Relaxed structures: P63/mmc BN(0001) on Fm-3m Mg2Sn(111)

4 cells of BN(0001) on 1 of Mg2Sn(111), with [2-1-10] along [10-1]; the film is strained by −4.8% and −4.8% in the plane and −2.4% along its normal. The learned potential PET-MAD placed the film on the substrate, for up to three pairs of terminations. DFT then relaxed up to 6 Å on each side of the interface, with the rest of the substrate held and the rest of the film rigid, and the same atoms of each slab alone.

The interface (24 B, 12 Mg, 24 N and 6 Sn atoms), relaxed in r2SCAN+rVV10:
66
Lattice="4.7641 0 0 -2.382 4.1258 0 0 0 53.76" pbc="T T F"
Mg -2.38 4.125 6.849
Sn 2.382 1.374 7.499
Mg 0.003 2.749 8.588
Mg 2.385 1.374 10.472
Sn 0 2.751 11.478
Mg 0 0 12.45
Mg 0 2.751 14.395
Sn 0 0 15.368
Mg 2.382 1.375 16.34
Mg 0 0 18.285
Sn 2.382 1.375 19.257
Mg 0 2.751 20.23
Mg 2.382 1.375 22.175
Sn 0 2.751 23.147
Mg -2.38 4.125 24.148
Mg -0.004 2.751 26.043
Sn -2.382 4.124 27.11
Mg 2.384 1.373 27.817
N 2.383 1.374 30.434
B 1.189 0.685 30.704
B 3.576 0.684 30.705
B 2.383 2.752 30.704
N 0 1.373 30.838
B 0.001 2.748 30.807
N -1.19 3.437 30.832
N 1.192 3.436 30.836
N 1.209 0.673 34.032
N 3.591 0.673 34.037
B 0.018 1.361 34.036
B 2.4 1.361 34.041
N 0.018 2.736 34.045
N 2.4 2.736 34.032
B -1.173 3.423 34.035
B 1.209 3.423 34.036
B 1.202 0.677 37.292
B 3.584 0.677 37.292
N 0.012 1.365 37.292
N 2.394 1.365 37.292
B 0.011 2.74 37.292
B 2.393 2.74 37.292
N -1.179 3.428 37.292
N 1.203 3.428 37.292
N 1.21 0.68 40.453
N 3.592 0.68 40.453
B 0.018 1.368 40.453
B 2.4 1.368 40.453
N 0.019 2.743 40.453
N 2.401 2.743 40.453
B -1.173 3.431 40.453
B 1.209 3.431 40.453
B 1.188 0.664 43.685
B 3.57 0.664 43.685
N -0.003 1.352 43.686
N 2.379 1.352 43.686
B -0.003 2.727 43.685
B 2.379 2.727 43.685
N -1.194 3.415 43.686
N 1.188 3.415 43.686
N 1.203 0.684 46.94
N 3.584 0.684 46.94
B 0.011 1.372 46.947
B 2.393 1.372 46.947
N 0.011 2.747 46.94
N 2.393 2.747 46.94
B -1.18 3.435 46.947
B 1.202 3.435 46.947

The strained slab of P63/mmc BN(0001) alone (24 B and 24 N atoms), relaxed in r2SCAN+rVV10:
48
Lattice="4.7641 0 0 -2.382 4.1258 0 0 0 30.24" pbc="T T F"
B 1.179 0.653 7.037
B 3.561 0.653 7.037
N -0.012 1.341 7.034
N 2.37 1.341 7.033
B -0.012 2.716 7.037
B 2.37 2.716 7.038
N -1.203 3.404 7.034
N 1.179 3.404 7.034
N 1.186 0.633 10.301
N 3.568 0.633 10.302
B -0.005 1.321 10.302
B 2.377 1.321 10.302
N -0.005 2.696 10.302
N 2.377 2.696 10.301
B -1.196 3.384 10.302
B 1.186 3.384 10.302
B 1.163 0.667 13.541
B 3.545 0.667 13.541
N -0.028 1.354 13.541
N 2.354 1.354 13.541
B -0.028 2.73 13.541
B 2.354 2.73 13.541
N -1.219 3.417 13.541
N 1.163 3.417 13.541
N 1.171 0.669 16.702
N 3.553 0.669 16.702
B -0.021 1.357 16.702
B 2.361 1.357 16.702
N -0.021 2.732 16.702
N 2.361 2.732 16.702
B -1.212 3.42 16.702
B 1.17 3.42 16.702
B 1.149 0.653 19.933
B 3.531 0.653 19.933
N -0.042 1.341 19.935
N 2.34 1.341 19.935
B -0.042 2.716 19.933
B 2.34 2.716 19.933
N -1.233 3.404 19.935
N 1.149 3.404 19.935
N 1.163 0.673 23.189
N 3.545 0.673 23.189
B -0.028 1.361 23.195
B 2.354 1.361 23.195
N -0.028 2.736 23.189
N 2.354 2.736 23.189
B -1.219 3.424 23.195
B 1.163 3.424 23.195
